Relaxed structures: 4H SiC(0001)B on P-3m1 CaMg2N2(0001)

4 cells of SiC(0001)B on 3 of CaMg2N2(0001), with [2-1-10] along [1-100]; the film is strained by −0.7% and −0.7% in the plane and +0.2% along its normal. The learned potential PET-MAD placed the film on the substrate, for up to three pairs of terminations. DFT then relaxed up to 6 Å on each side of the interface, with the rest of the substrate held and the rest of the film rigid, and the same atoms of each slab alone.

The interface (40 C, 9 Ca, 18 Mg, 18 N and 40 Si atoms), relaxed in r2SCAN+rVV10:
125
Lattice="0 6.1023 0 -5.2847 -3.0511 0 0 0 56" pbc="T T F"
Mg -3.523 -2.032 7.125
Mg -1.761 1.019 7.125
Mg 0 4.07 7.125
N -5.284 -1.016 7.716
N -1.761 -1.016 7.716
N -3.522 2.035 7.716
Ca -5.278 -3.047 9.318
Ca -3.517 0.004 9.318
Ca -1.755 3.055 9.318
N -5.284 1.017 10.944
N -1.761 1.017 10.944
N -3.522 4.068 10.944
Mg -5.284 -1.017 11.489
Mg -1.761 -1.017 11.489
Mg -3.523 2.034 11.489
Mg -3.523 -2.034 13.178
Mg -1.762 1.017 13.178
Mg 0 4.068 13.178
N -1.762 -1.017 13.736
N -3.523 2.034 13.736
N 0 2.034 13.736
Ca -3.523 0 15.353
Ca 0 0 15.353
Ca -1.762 3.051 15.353
N -3.523 -2.034 16.97
N -1.762 1.017 16.97
N 0 4.068 16.97
Mg -1.762 -1.017 17.528
Mg -3.523 2.034 17.528
Mg 0 2.034 17.528
Mg -3.525 -2.034 19.231
Mg -1.764 1.015 19.2
Mg -0.001 4.066 19.222
N -1.76 -1.009 19.783
N -3.517 2.025 19.783
N -0.013 2.029 19.783
Ca -3.532 -0.006 21.387
Ca -5.282 3.044 21.379
Ca -1.769 3.051 21.38
N -3.531 -2.039 22.783
N -0.007 4.061 22.876
N -1.765 1 23.248
Mg -1.781 4.672 23.748
Mg -4.941 -0.836 23.758
Mg -3.89 2.254 23.769
Si -1.784 0.995 24.908
C -0.986 -0.47 25.95
C -3.454 1.014 25.949
C -0.934 2.413 25.954
C -3.557 4.032 26.041
Si -0.03 4.037 26.434
Si -5.247 -2.085 26.705
Si -2.724 -0.594 26.699
Si -2.693 2.579 26.705
C -0.032 4.034 28.421
C -2.681 -0.54 28.563
C -0.033 0.975 28.567
C -2.668 2.511 28.566
Si -3.566 0.986 29.15
Si -0.912 5.548 29.15
Si -0.904 2.516 29.15
Si -3.556 4.034 29.184
C -3.556 0.983 31.043
C -0.913 2.508 31.043
C -3.556 4.034 31.043
C -0.913 5.559 31.043
Si -4.436 -0.543 31.68
Si -1.794 0.983 31.68
Si -4.436 2.509 31.68
Si -1.794 4.034 31.68
C -4.436 -0.543 33.571
C -1.794 0.983 33.571
C -4.436 2.508 33.571
C -1.794 4.034 33.571
Si -3.556 0.983 34.202
Si -0.913 2.508 34.202
Si -3.556 4.034 34.202
Si -0.913 5.559 34.202
C -3.556 0.981 36.086
C -0.913 2.507 36.086
C -3.556 4.032 36.086
C -0.913 5.558 36.086
Si -2.675 -0.544 36.724
Si -0.033 0.981 36.724
Si -2.675 2.507 36.724
Si -0.033 4.032 36.724
C -2.676 -0.543 38.615
C -0.033 0.982 38.615
C -2.676 2.508 38.615
C -0.033 4.033 38.615
Si -3.556 0.983 39.245
Si -0.914 2.508 39.245
Si -3.556 4.034 39.245
Si -0.914 5.559 39.245
C -3.556 0.983 41.13
C -0.913 2.508 41.13
C -3.556 4.034 41.13
C -0.913 5.559 41.13
Si -4.436 -0.543 41.767
Si -1.794 0.983 41.767
Si -4.436 2.509 41.767
Si -1.794 4.034 41.767
C -4.436 -0.543 43.658
C -1.794 0.983 43.658
C -4.436 2.508 43.658
C -1.794 4.034 43.658
Si -3.556 0.983 44.289
Si -0.913 2.508 44.289
Si -3.556 4.034 44.289
Si -0.913 5.559 44.289
C -3.558 0.981 46.168
C -0.918 2.511 46.189
C -3.55 4.033 46.189
C -0.918 5.553 46.188
Si -0.033 0.981 46.73
Si -2.69 -0.518 46.84
Si -2.692 2.48 46.84
Si -0.005 4.032 46.839
C -2.672 -0.549 48.704
C -0.034 0.982 48.733
C -2.673 2.513 48.704
C -0.041 4.034 48.705
Si -0.942 2.554 48.969
Si -3.505 4.034 48.968
Si -0.941 5.515 48.972

The strained slab of 4H SiC(0001)B alone (40 C and 40 Si atoms), relaxed in r2SCAN+rVV10:
80
Lattice="0 6.1023 0 -5.2847 -3.0511 0 0 0 38.4" pbc="T T F"
Si -1.808 4.018 7.288
C -3.57 0.967 8.248
C -0.978 2.579 8.183
C -3.47 4.018 8.183
C -0.978 5.457 8.183
Si -0.047 0.967 8.567
Si -2.744 -0.464 8.887
Si -5.222 0.967 8.887
Si -2.744 2.397 8.888
C -0.047 0.967 10.595
C -2.686 -0.563 10.759
C -2.686 2.498 10.759
C -0.053 4.018 10.759
Si -0.921 2.482 11.327
Si -3.583 4.018 11.327
Si -0.921 5.555 11.327
Si -3.57 0.967 11.361
C -3.57 0.967 13.227
C -0.928 2.493 13.227
C -3.57 4.018 13.227
C -0.928 5.544 13.227
Si -4.45 -0.558 13.863
Si -1.808 0.968 13.863
Si -4.45 2.493 13.863
Si -1.808 4.019 13.863
C -4.451 -0.558 15.755
C -1.808 0.967 15.755
C -4.451 2.493 15.755
C -1.808 4.018 15.755
Si -3.57 0.967 16.386
Si -0.928 2.493 16.386
Si -3.57 4.018 16.386
Si -0.928 5.544 16.386
C -3.57 0.966 18.27
C -0.928 2.492 18.27
C -3.57 4.017 18.27
C -0.928 5.543 18.27
Si -2.689 -0.559 18.907
Si -0.047 0.966 18.907
Si -2.689 2.492 18.907
Si -0.047 4.017 18.907
C -2.69 -0.559 20.798
C -0.048 0.967 20.798
C -2.69 2.492 20.798
C -0.048 4.018 20.798
Si -3.571 0.967 21.429
Si -0.928 2.493 21.429
Si -3.571 4.018 21.429
Si -0.928 5.544 21.429
C -3.57 0.967 23.314
C -0.928 2.493 23.314
C -3.57 4.018 23.314
C -0.928 5.544 23.314
Si -4.45 -0.558 23.95
Si -1.808 0.968 23.95
Si -4.45 2.493 23.95
Si -1.808 4.019 23.95
C -4.451 -0.558 25.842
C -1.808 0.967 25.842
C -4.451 2.493 25.842
C -1.808 4.018 25.842
Si -3.57 0.967 26.472
Si -0.928 2.493 26.472
Si -3.57 4.018 26.472
Si -0.928 5.544 26.472
C -3.572 0.965 28.352
C -0.932 2.496 28.372
C -3.564 4.017 28.372
C -0.933 5.537 28.372
Si -0.047 0.966 28.913
Si -2.705 -0.533 29.023
Si -2.706 2.464 29.023
Si -0.019 4.017 29.023
C -2.686 -0.564 30.887
C -0.048 0.967 30.916
C -2.688 2.498 30.887
C -0.055 4.019 30.888
Si -0.956 2.539 31.152
Si -3.52 4.018 31.151
Si -0.955 5.5 31.155

The interface (40 C, 9 Ca, 18 Mg, 18 N and 40 Si atoms), relaxed in r2SCAN+rVV10:
125
Lattice="0 6.1023 0 -5.2847 -3.0511 0 0 0 56" pbc="T T F"
Mg -3.523 -2.032 7.108
Mg -1.761 1.019 7.108
Mg 0 4.07 7.108
N -5.284 -1.016 7.7
N -1.761 -1.016 7.7
N -3.522 2.035 7.7
Ca -5.278 -3.047 9.301
Ca -3.517 0.004 9.301
Ca -1.755 3.055 9.301
N -5.284 1.017 10.927
N -1.761 1.017 10.927
N -3.522 4.068 10.927
Mg -5.284 -1.017 11.472
Mg -1.761 -1.017 11.472
Mg -3.523 2.034 11.472
Mg -3.523 -2.034 13.162
Mg -1.762 1.017 13.162
Mg 0 4.068 13.162
N -1.762 -1.017 13.72
N -3.523 2.034 13.72
N 0 2.034 13.72
Ca -3.523 0 15.336
Ca 0 0 15.336
Ca -1.762 3.051 15.336
N -3.523 -2.034 16.953
N -1.762 1.017 16.953
N 0 4.068 16.953
Mg -1.762 -1.017 17.511
Mg -3.523 2.034 17.511
Mg 0 2.034 17.511
Mg -3.524 -2.033 19.209
Mg -1.761 1.017 19.218
Mg 0 4.069 19.185
N -5.282 -1.005 19.766
N -3.534 2.032 19.766
N -1.754 5.078 19.766
Ca -3.521 0.002 21.371
Ca -0.001 0.005 21.374
Ca -1.766 3.05 21.371
N -1.762 1.021 22.769
N -3.525 -2.03 22.862
N -0.005 4.073 23.228
Mg -2.115 -0.794 23.747
Mg -0.016 1.627 23.752
Mg -3.151 2.235 23.757
Si -0.004 4.081 24.889
C -4.483 -0.421 25.937
C -4.434 2.461 25.934
C -1.669 4.116 25.935
C -1.768 1.037 26.034
Si -3.529 -2.017 26.42
Si -0.904 -0.424 26.685
Si -3.463 1.018 26.688
Si -0.935 2.513 26.687
C -3.529 -2.015 28.402
C -0.878 -0.49 28.544
C -3.534 1.029 28.544
C -0.891 2.57 28.544
Si -5.279 -2.01 29.14
Si -2.65 -0.502 29.14
Si -2.658 2.57 29.14
Si -0.006 4.088 29.165
C -2.649 -0.488 31.035
C -0.006 1.038 31.035
C -2.649 2.563 31.035
C -0.006 4.089 31.035
Si -3.529 -2.013 31.666
Si -0.887 -0.487 31.666
Si -3.529 1.038 31.666
Si -0.887 2.564 31.666
C -3.529 -2.013 33.551
C -0.886 -0.488 33.551
C -3.529 1.038 33.551
C -0.886 2.564 33.551
Si -4.409 -0.487 34.187
Si -1.767 1.039 34.187
Si -4.409 2.564 34.187
Si -1.767 4.09 34.187
C -4.409 -0.487 36.079
C -1.767 1.038 36.079
C -4.409 2.564 36.079
C -1.767 4.089 36.079
Si -3.529 -2.013 36.71
Si -0.886 -0.488 36.71
Si -3.529 1.038 36.71
Si -0.886 2.564 36.71
C -3.529 -2.014 38.594
C -0.886 -0.489 38.594
C -3.529 1.037 38.594
C -0.886 2.562 38.594
Si -2.648 -0.489 39.231
Si -0.006 1.037 39.231
Si -2.648 2.562 39.231
Si -0.006 4.088 39.231
C -2.649 -0.488 41.122
C -0.006 1.038 41.122
C -2.649 2.563 41.122
C -0.006 4.089 41.122
Si -3.529 -2.013 41.753
Si -0.887 -0.487 41.753
Si -3.529 1.038 41.753
Si -0.887 2.564 41.753
C -3.529 -2.013 43.638
C -0.886 -0.488 43.638
C -3.529 1.038 43.638
C -0.886 2.564 43.638
Si -4.409 -0.487 44.274
Si -1.767 1.039 44.274
Si -4.409 2.564 44.274
Si -1.767 4.09 44.274
C -4.406 -0.488 46.176
C -1.77 1.033 46.176
C -4.409 2.563 46.161
C -1.77 4.092 46.176
Si -0.887 2.562 46.725
Si -3.525 -2.006 46.817
Si -0.894 -0.489 46.814
Si -3.525 1.03 46.818
C -3.538 -2.03 48.7
C -0.871 -0.494 48.696
C -3.537 1.045 48.702
C -0.888 2.558 48.734
Si -5.271 -2.056 48.991
Si -5.27 1.07 48.992
Si -2.692 2.559 48.992

The strained slab of 4H SiC(0001)B alone (40 C and 40 Si atoms), relaxed in r2SCAN+rVV10:
80
Lattice="0 6.1023 0 -5.2847 -3.0511 0 0 0 38.4" pbc="T T F"
Si -2.654 2.578 7.276
C -4.416 -0.473 8.234
C -1.823 1.138 8.162
C -4.317 2.578 8.162
C -1.823 4.018 8.162
Si -0.893 -0.473 8.542
Si -3.589 -1.905 8.866
Si -3.589 0.958 8.866
Si -0.785 2.578 8.866
C -0.892 -0.474 10.57
C -3.53 -2.007 10.732
C -3.53 1.06 10.732
C -0.902 2.577 10.732
Si -2.638 -0.474 11.313
Si -0.02 1.038 11.313
Si -2.654 2.578 11.342
Si -0.019 4.116 11.313
C -2.654 -0.474 13.216
C -0.011 1.052 13.216
C -2.654 2.577 13.216
C -0.011 4.103 13.216
Si -3.534 -1.999 13.846
Si -0.892 -0.473 13.846
Si -3.534 1.052 13.846
Si -0.892 2.578 13.846
C -3.534 -1.999 15.731
C -0.891 -0.473 15.731
C -3.534 1.052 15.731
C -0.891 2.578 15.731
Si -4.414 -0.473 16.368
Si -1.772 1.053 16.368
Si -4.414 2.578 16.368
Si -1.772 4.104 16.368
C -4.414 -0.473 18.259
C -1.772 1.052 18.259
C -4.414 2.578 18.259
C -1.772 4.103 18.259
Si -3.534 -1.999 18.89
Si -0.891 -0.473 18.89
Si -3.534 1.052 18.89
Si -0.891 2.578 18.89
C -3.534 -2 20.774
C -0.891 -0.475 20.774
C -3.534 1.051 20.774
C -0.891 2.577 20.774
Si -2.653 -0.474 21.412
Si -0.011 1.051 21.412
Si -2.653 2.577 21.412
Si -0.011 4.102 21.412
C -2.654 -0.474 23.302
C -0.011 1.052 23.302
C -2.654 2.577 23.302
C -0.011 4.103 23.302
Si -3.534 -1.999 23.933
Si -0.892 -0.473 23.933
Si -3.534 1.052 23.933
Si -0.892 2.578 23.933
C -3.534 -1.999 25.818
C -0.891 -0.473 25.818
C -3.534 1.052 25.818
C -0.891 2.578 25.818
Si -4.414 -0.473 26.455
Si -1.772 1.053 26.455
Si -4.414 2.578 26.455
Si -1.772 4.104 26.455
C -4.414 2.577 28.342
C -4.411 -0.474 28.356
C -1.775 1.047 28.357
C -1.775 4.106 28.356
Si -0.892 2.576 28.905
Si -3.53 -1.992 28.997
Si -0.899 -0.475 28.995
Si -3.53 1.044 28.998
C -3.543 -2.016 30.88
C -0.876 -0.479 30.876
C -3.542 1.059 30.882
C -0.893 2.572 30.914
Si -5.276 -2.042 31.172
Si -5.275 1.084 31.173
Si -2.697 2.573 31.172

The interface (40 C, 9 Ca, 18 Mg, 18 N and 40 Si atoms), relaxed in r2SCAN+rVV10:
125
Lattice="0 6.1023 0 -5.2847 -3.0511 0 0 0 57.6" pbc="T T F"
Mg -3.523 -2.032 7.147
Mg -1.761 1.019 7.147
Mg 0 4.07 7.147
N -5.284 -1.016 7.738
N -1.761 -1.016 7.738
N -3.522 2.035 7.738
Ca -5.278 -3.047 9.34
Ca -3.517 0.004 9.34
Ca -1.755 3.055 9.34
N -5.284 1.017 10.966
N -1.761 1.017 10.966
N -3.522 4.068 10.966
Mg -5.284 -1.017 11.511
Mg -1.761 -1.017 11.511
Mg -3.523 2.034 11.511
Mg -3.523 -2.034 13.2
Mg -1.762 1.017 13.2
Mg 0 4.068 13.2
N -1.762 -1.017 13.758
N -3.523 2.034 13.758
N 0 2.034 13.758
Ca -3.523 0 15.375
Ca 0 0 15.375
Ca -1.762 3.051 15.375
N -3.523 -2.034 16.992
N -1.762 1.017 16.992
N 0 4.068 16.992
Mg -1.762 -1.017 17.55
Mg -3.523 2.034 17.55
Mg 0 2.034 17.55
Mg -1.761 1.013 19.232
Mg -0.004 4.072 19.233
Mg -3.526 -2.035 19.272
N -5.284 -1.016 19.802
N -1.769 -1.02 19.798
N -3.523 2.036 19.802
Ca -0.136 -0.072 21.43
Ca -3.535 0.156 21.411
Ca -1.637 2.964 21.41
N -1.764 0.993 22.831
N -0.027 4.087 22.836
Mg -1.644 5.147 23.831
Mg -3.526 1.816 23.863
Mg -0.184 2.169 23.864
N -3.527 -2.028 24.202
C -3.48 4.062 25.724
C -3.481 1.08 25.918
C -0.849 2.556 25.92
Si -2.702 -0.453 26.528
Si -5.189 0.943 26.541
Si -2.584 2.562 26.504
Si -5.216 -1.938 26.556
C -5.248 -2.011 28.429
C -2.613 -0.479 28.413
C -5.264 1.066 28.423
C -2.617 2.597 28.416
Si -1.74 1.065 29.042
Si -4.378 -0.469 29.052
Si -4.364 2.576 29.059
Si -1.737 4.102 29.056
C -4.377 -0.469 30.943
C -1.735 1.055 30.939
C -4.376 2.58 30.95
C -1.734 4.108 30.948
Si -5.257 -1.995 31.573
Si -2.615 -0.47 31.573
Si -5.257 1.056 31.573
Si -2.615 2.581 31.573
C -5.256 -1.995 33.458
C -2.614 -0.47 33.458
C -5.256 1.056 33.458
C -2.614 2.581 33.458
Si -3.495 -1.995 34.094
Si -0.852 -0.469 34.094
Si -3.495 1.056 34.094
Si -0.852 2.582 34.094
C -3.495 -1.995 35.986
C -0.853 -0.47 35.986
C -3.495 1.056 35.986
C -0.853 2.581 35.986
Si -5.256 -1.995 36.617
Si -2.614 -0.47 36.617
Si -5.256 1.056 36.617
Si -2.614 2.581 36.617
C -5.257 -1.996 38.501
C -2.614 -0.471 38.501
C -5.257 1.055 38.501
C -2.614 2.58 38.501
Si -4.376 -0.471 39.139
Si -1.734 1.055 39.139
Si -4.376 2.58 39.139
Si -1.734 4.106 39.139
C -4.377 -0.47 41.029
C -1.734 1.055 41.029
C -4.377 2.581 41.029
C -1.734 4.106 41.029
Si -5.257 -1.995 41.66
Si -2.615 -0.47 41.66
Si -5.257 1.056 41.66
Si -2.615 2.581 41.66
C -5.256 -1.995 43.545
C -2.614 -0.47 43.545
C -5.256 1.056 43.545
C -2.614 2.581 43.545
Si -3.495 -1.995 44.182
Si -0.852 -0.469 44.182
Si -3.495 1.056 44.182
Si -0.852 2.582 44.182
C -0.852 -0.47 46.054
C -3.484 1.075 46.091
C -0.874 2.581 46.09
C -3.484 4.089 46.091
Si -5.26 -2.002 46.648
Si -2.606 -0.469 46.648
Si -5.261 1.061 46.649
Si -2.614 2.582 46.837
C -5.251 -1.985 48.521
C -2.629 -0.472 48.519
C -5.251 1.042 48.52
Si -4.376 -0.472 48.788
C -2.614 2.579 49.016
Si -1.634 0.883 49.37
Si -4.57 2.58 49.369
Si -1.636 4.275 49.368
C -0.849 -0.475 50.492

The strained slab of 4H SiC(0001)B alone (40 C and 40 Si atoms), relaxed in r2SCAN+rVV10:
80
Lattice="0 6.1023 0 -5.2847 -3.0511 0 0 0 38.4" pbc="T T F"
C -3.48 1.094 6.93
C -0.91 2.579 6.931
C -3.48 4.062 6.933
Si -5.151 -1.798 7.465
Si -2.855 -0.472 7.466
Si -5.149 0.851 7.466
Si -2.623 2.577 7.501
C -5.279 -2.022 9.361
C -2.597 -0.474 9.361
C -5.279 1.074 9.361
C -2.623 2.577 9.417
Si -4.385 -0.474 9.977
Si -1.748 1.061 10.003
Si -4.374 2.578 10.002
Si -1.748 4.093 10.002
C -4.385 -0.474 11.88
C -1.74 1.048 11.9
C -4.389 2.577 11.9
C -1.74 4.107 11.9
Si -5.266 -1.999 12.518
Si -2.623 -0.474 12.518
Si -5.266 1.052 12.518
Si -2.623 2.577 12.518
C -5.265 -1.999 14.402
C -2.623 -0.474 14.402
C -5.265 1.052 14.402
C -2.623 2.577 14.402
Si -3.503 -1.999 15.039
Si -0.861 -0.473 15.039
Si -3.503 1.052 15.039
Si -0.861 2.578 15.039
C -3.504 -1.999 16.93
C -0.861 -0.474 16.93
C -3.504 1.052 16.93
C -0.861 2.577 16.93
Si -5.265 -1.999 17.561
Si -2.623 -0.474 17.561
Si -5.265 1.052 17.561
Si -2.623 2.577 17.561
C -5.265 -2 19.445
C -2.623 -0.475 19.445
C -5.265 1.051 19.445
C -2.623 2.576 19.445
Si -4.385 -0.475 20.083
Si -1.742 1.051 20.083
Si -4.385 2.576 20.083
Si -1.742 4.102 20.083
C -4.385 -0.474 21.974
C -1.743 1.051 21.974
C -4.385 2.577 21.974
C -1.743 4.103 21.974
Si -5.266 -1.999 22.605
Si -2.623 -0.474 22.605
Si -5.266 1.052 22.605
Si -2.623 2.577 22.605
C -5.265 -1.999 24.489
C -2.623 -0.474 24.489
C -5.265 1.052 24.489
C -2.623 2.577 24.489
Si -3.503 -1.999 25.126
Si -0.861 -0.473 25.126
Si -3.503 1.052 25.126
Si -0.861 2.578 25.126
C -0.861 -0.474 26.998
C -3.493 1.071 27.035
C -0.883 2.577 27.035
C -3.492 4.085 27.035
Si -5.269 -2.006 27.592
Si -2.614 -0.473 27.593
Si -5.269 1.057 27.593
Si -2.622 2.578 27.781
C -5.26 -1.989 29.465
C -2.638 -0.477 29.463
C -5.26 1.038 29.465
Si -4.385 -0.476 29.732
C -2.623 2.575 29.96
Si -1.643 0.879 30.314
Si -4.579 2.576 30.313
Si -1.645 4.271 30.312
C -0.858 -0.479 31.436
